Relaxed structures: Im-3m W(110) on Pnma CaSnO3(010)

9 cells of W(110) on 2 of CaSnO3(010), with [1-1-1] along [101]; the film is strained by +2.7% and −3.9% in the plane and +0.7% along its normal. The learned potential PET-MAD placed the film on the substrate, for up to three pairs of terminations. DFT then relaxed up to 6 Å on each side of the interface, with the rest of the substrate held and the rest of the film rigid, and the same atoms of each slab alone.

The interface (Ca20O60Sn20W54), relaxed in r2SCAN+rVV10:
154
Lattice="5.5101 5.6828 0 -5.5101 5.6828 0 0 0 44.8" pbc="T T F"
O -2.284 2.615 6.696
O -0.472 5.455 6.697
O 5.038 5.455 6.697
O -2.284 8.298 6.696
Ca -0.125 3.196 6.886
Ca -2.627 6.036 6.886
Ca 2.883 6.036 6.886
Ca -0.126 8.879 6.886
O 1.038 1.751 8.262
O -3.792 4.591 8.263
O 1.718 4.591 8.263
O 1.038 7.433 8.262
Sn 2.738 2.852 8.653
Sn -5.492 5.694 8.654
Sn 0.018 5.694 8.654
Sn 2.738 8.534 8.653
O -1.047 3.944 9.075
O -1.706 6.785 9.075
O 3.804 6.785 9.075
O -1.047 9.626 9.075
Ca -0.071 2.531 10.642
O 2.184 3.063 10.628
Ca -2.684 5.372 10.642
Ca 2.826 5.372 10.642
O -4.939 5.904 10.628
O 0.571 5.904 10.628
Ca -0.071 8.214 10.642
O 2.184 8.746 10.628
O -1.087 3.982 12.171
O -1.668 6.824 12.171
O 3.842 6.824 12.171
O -1.087 9.665 12.171
Sn 0 0 12.596
Sn -2.755 2.841 12.596
Sn 2.755 2.841 12.596
Sn 0 5.683 12.596
O 1.087 1.7 13.022
O -3.842 4.542 13.022
O 1.668 4.542 13.022
O 1.087 7.383 13.022
O -2.185 2.624 14.568
Ca 0.077 3.147 14.568
O -0.57 5.465 14.568
O 4.94 5.465 14.568
Ca -2.832 5.989 14.568
Ca 2.678 5.989 14.568
O -2.185 8.307 14.568
Ca 0.077 8.83 14.568
O 1.087 1.7 16.113
O -3.842 4.542 16.113
O 1.668 4.542 16.113
O 1.087 7.383 16.113
Sn 0 0 16.539
Sn -2.755 2.841 16.539
Sn 2.755 2.841 16.539
Sn 0 5.683 16.539
O -1.087 3.982 16.964
O -1.668 6.824 16.964
O 3.842 6.824 16.964
O -1.087 9.665 16.964
Ca -0.077 2.535 18.51
O 2.185 3.059 18.51
Ca -2.678 5.377 18.51
Ca 2.832 5.377 18.51
O -4.94 5.9 18.51
O 0.57 5.9 18.51
Ca -0.077 8.218 18.51
O 2.185 8.742 18.51
O -1.076 3.991 20.081
O -1.681 6.818 20.085
O 3.825 6.822 20.068
O -1.102 9.667 20.057
Sn -2.753 2.848 20.49
Sn 2.751 2.853 20.481
Sn 0.003 5.703 20.495
Sn 5.497 5.69 20.474
O 1.064 1.732 20.792
O -3.838 4.56 20.787
O 1.061 7.422 20.819
O 1.666 4.559 20.895
Ca 0.078 3.171 22.338
Ca -2.85 5.978 22.281
O 4.93 5.439 22.449
Ca 2.742 5.99 22.409
Ca 0.045 8.85 22.38
O -2.105 2.636 22.477
O -0.624 5.463 22.52
O -2.176 8.286 22.489
O 1.121 1.603 23.608
O -3.853 4.462 23.649
O 1.2 7.306 23.611
O 1.621 4.511 23.842
Sn 2.563 2.845 24.41
Sn -5.352 5.697 24.402
Sn 0.152 5.796 24.427
Sn 2.615 8.522 24.404
O 3.748 6.662 24.824
O -0.936 9.46 24.764
O -0.896 3.66 25.278
O -2.697 5.812 25.98
W -0.915 9.336 26.701
W 3.884 6.715 26.814
W 0.18 3.017 26.911
W -2.217 4.102 26.984
W -0.509 6.208 27.05
W -2.886 7.633 27.013
W 2.027 4.919 27.121
W -4.603 5.585 27.081
W 1.428 8.024 27.058
W 0.514 1.422 29.195
W -1.92 2.648 29.216
W 2.364 3.344 29.232
W -0.116 4.547 29.204
W 4.201 5.207 29.211
W 1.733 6.459 29.221
W -0.744 7.724 29.221
W 1.105 9.6 29.198
W -2.545 5.812 29.273
W 0.206 2.993 31.468
W -2.254 4.246 31.458
W 2.037 4.887 31.476
W -4.702 5.514 31.468
W -0.411 6.153 31.466
W 3.877 6.778 31.463
W -2.867 7.411 31.472
W 1.422 8.039 31.466
W -1.025 9.308 31.461
W 0.507 1.408 33.709
W -1.942 2.671 33.709
W 2.344 3.303 33.709
W -0.105 4.565 33.709
W 4.18 5.197 33.709
W -2.554 5.828 33.709
W 1.731 6.46 33.709
W -0.718 7.723 33.709
W 1.119 9.617 33.709
W 0.201 2.985 35.949
W -2.248 4.248 35.949
W 2.038 4.879 35.949
W -4.697 5.51 35.949
W -0.411 6.142 35.949
W 3.875 6.773 35.949
W -2.86 7.405 35.949
W 1.426 8.036 35.949
W -1.023 9.299 35.949
W 0.507 1.405 38.114
W -1.942 2.668 38.114
W 2.343 3.299 38.114
W -0.105 4.562 38.114
W 4.18 5.194 38.114
W -2.554 5.825 38.114
W 1.731 6.457 38.114
W -0.718 7.719 38.114
W 1.119 9.614 38.114

The strained slab of Im-3m W(110) alone (W54), relaxed in r2SCAN+rVV10:
54
Lattice="5.5101 5.6828 0 -5.5101 5.6828 0 0 0 25.6" pbc="T T F"
W 0.192 3 7.259
W -2.257 4.263 7.259
W 2.028 4.895 7.259
W -4.706 5.526 7.259
W -0.421 6.158 7.259
W 3.865 6.789 7.259
W -2.869 7.42 7.259
W 1.416 8.052 7.259
W -1.033 9.314 7.259
W 0.497 1.423 9.431
W -1.952 2.686 9.431
W 2.333 3.317 9.431
W -0.116 4.58 9.431
W 4.17 5.212 9.431
W -2.564 5.843 9.431
W 1.721 6.474 9.431
W -0.728 7.737 9.431
W 1.109 9.631 9.431
W 0.19 3.002 11.69
W -2.259 4.265 11.69
W 2.027 4.897 11.69
W -4.707 5.528 11.69
W -0.422 6.16 11.69
W 3.864 6.791 11.69
W -2.871 7.422 11.69
W 1.415 8.054 11.69
W -1.034 9.317 11.69
W 0.496 1.424 13.925
W -1.953 2.687 13.925
W 2.333 3.319 13.925
W -0.116 4.581 13.925
W 4.17 5.213 13.925
W -2.565 5.844 13.925
W 1.721 6.476 13.925
W -0.728 7.739 13.925
W 1.108 9.633 13.925
W 0.191 3.001 16.166
W -2.258 4.264 16.166
W 2.027 4.895 16.166
W -4.707 5.526 16.166
W -0.422 6.158 16.166
W 3.864 6.789 16.166
W -2.87 7.421 16.166
W 1.415 8.052 16.166
W -1.034 9.315 16.166
W 0.496 1.421 18.331
W -1.953 2.684 18.331
W 2.333 3.315 18.331
W -0.116 4.578 18.331
W 4.169 5.21 18.331
W -2.565 5.841 18.331
W 1.72 6.472 18.331
W -0.729 7.735 18.331
W 1.108 9.63 18.331

The interface (Ca20O60Sn20W54), relaxed in r2SCAN+rVV10:
154
Lattice="5.5101 5.6828 0 -5.5101 5.6828 0 0 0 44.8" pbc="T T F"
O -1.015 3.949 6.544
O -1.742 6.789 6.545
O 3.768 6.789 6.545
O -1.015 9.632 6.544
Sn -2.663 2.871 6.955
Sn -0.091 5.712 6.956
Sn 5.419 5.712 6.956
Sn -2.663 8.554 6.955
O 1.173 1.613 7.293
O -3.928 4.454 7.294
O 1.582 4.454 7.294
O 1.173 7.296 7.293
Ca 0.101 3.129 8.827
Ca -2.856 5.971 8.826
Ca 2.654 5.971 8.826
Ca 0.101 8.812 8.827
O -2.178 2.624 8.909
O -0.577 5.465 8.91
O 4.933 5.465 8.91
O -2.178 8.307 8.909
O 1.091 1.69 10.413
O -3.847 4.531 10.414
O 1.663 4.531 10.414
O 1.09 7.373 10.413
Sn 0 5.676 10.868
Sn -2.755 8.518 10.867
Sn 2.755 8.518 10.867
Sn 0 11.359 10.868
O -1.087 3.982 11.291
O -1.668 6.824 11.291
O 3.842 6.824 11.291
O -1.087 9.665 11.291
Ca -0.077 2.535 12.837
O 2.185 3.059 12.837
Ca -2.678 5.377 12.837
Ca 2.832 5.377 12.837
O -4.94 5.9 12.837
O 0.57 5.9 12.837
Ca -0.077 8.218 12.837
O 2.185 8.742 12.837
O -1.087 3.982 14.383
O -1.668 6.824 14.383
O 3.842 6.824 14.383
O -1.087 9.665 14.383
Sn 0 0 14.808
Sn -2.755 2.841 14.808
Sn 2.755 2.841 14.808
Sn 0 5.683 14.808
O 1.087 1.7 15.234
O -3.842 4.542 15.234
O 1.668 4.542 15.234
O 1.087 7.383 15.234
O -2.185 2.624 16.78
Ca 0.077 3.147 16.78
O -0.57 5.465 16.78
O 4.94 5.465 16.78
Ca -2.832 5.989 16.78
Ca 2.678 5.989 16.78
O -2.185 8.307 16.78
Ca 0.077 8.83 16.78
O 1.087 1.7 18.326
O -3.842 4.542 18.326
O 1.668 4.542 18.326
O 1.087 7.383 18.326
Sn 0 0 18.751
Sn -2.755 2.841 18.751
Sn 2.755 2.841 18.751
Sn 0 5.683 18.751
O -1.087 3.982 19.176
O -1.668 6.824 19.176
O 3.842 6.824 19.176
O -1.087 9.665 19.176
Ca -0.089 2.506 20.68
O 2.193 3.007 20.698
Ca -2.671 5.389 20.719
Ca 2.808 5.381 20.696
O -4.95 5.858 20.732
O 0.542 5.953 20.717
Ca -0.02 8.248 20.654
O 2.217 8.756 20.746
O -1.04 9.607 22.246
O -1.064 3.982 22.263
O 3.859 6.842 22.266
O -1.638 6.813 22.451
Sn -2.729 2.859 22.746
Sn 2.764 2.861 22.654
Sn 0.05 5.678 22.702
Sn -0.009 11.344 22.717
O 1.738 4.593 22.851
O 1.188 1.6 23.027
O -3.853 4.508 23.183
O 1.136 7.38 23.177
Ca 0.155 3.043 24.359
Ca 2.7 5.969 24.425
Ca -2.631 5.949 24.478
Ca -0.136 8.883 24.465
O -0.297 5.249 24.71
O 4.858 5.433 24.663
O -2.551 8.67 24.73
O -2.05 2.658 24.752
W -1.85 2.847 26.813
W 2.556 3.341 26.83
W 0.011 4.872 26.883
W 4.388 5.33 27.032
W 0.652 1.554 27.213
W -2.404 6 27.334
W 1.907 6.65 27.28
W -0.546 7.858 27.287
W 1.3 9.776 27.283
W 0.339 3.171 29.262
W 2.195 5.025 29.303
W 4.034 6.936 29.332
W -0.9 9.478 29.345
W -2.055 4.399 29.367
W -4.562 5.684 29.387
W -0.248 6.299 29.394
W -2.728 7.601 29.391
W 1.614 8.206 29.385
W 0.654 1.586 31.602
W -1.773 2.833 31.598
W 2.487 3.476 31.596
W 0.058 4.726 31.599
W 4.326 5.367 31.599
W -2.402 5.997 31.611
W 1.892 6.62 31.607
W -0.558 7.893 31.61
W 1.274 9.785 31.603
W 0.357 3.155 33.845
W -2.092 4.418 33.845
W 2.194 5.05 33.845
W -4.541 5.681 33.845
W -0.255 6.313 33.845
W 4.03 6.944 33.845
W -2.704 7.575 33.845
W 1.582 8.207 33.845
W -0.867 9.47 33.845
W 0.664 1.575 36.086
W -1.785 2.838 36.086
W 2.501 3.469 36.086
W 0.052 4.732 36.086
W 4.337 5.363 36.086
W -2.397 5.995 36.086
W 1.888 6.626 36.086
W -0.561 7.889 36.086
W 1.276 9.783 36.086
W 0.357 3.152 38.25
W -2.092 4.415 38.25
W 2.194 5.046 38.25
W -4.541 5.678 38.25
W -0.255 6.309 38.25
W 4.03 6.941 38.25
W -2.704 7.572 38.25
W 1.581 8.204 38.25
W -0.868 9.466 38.25
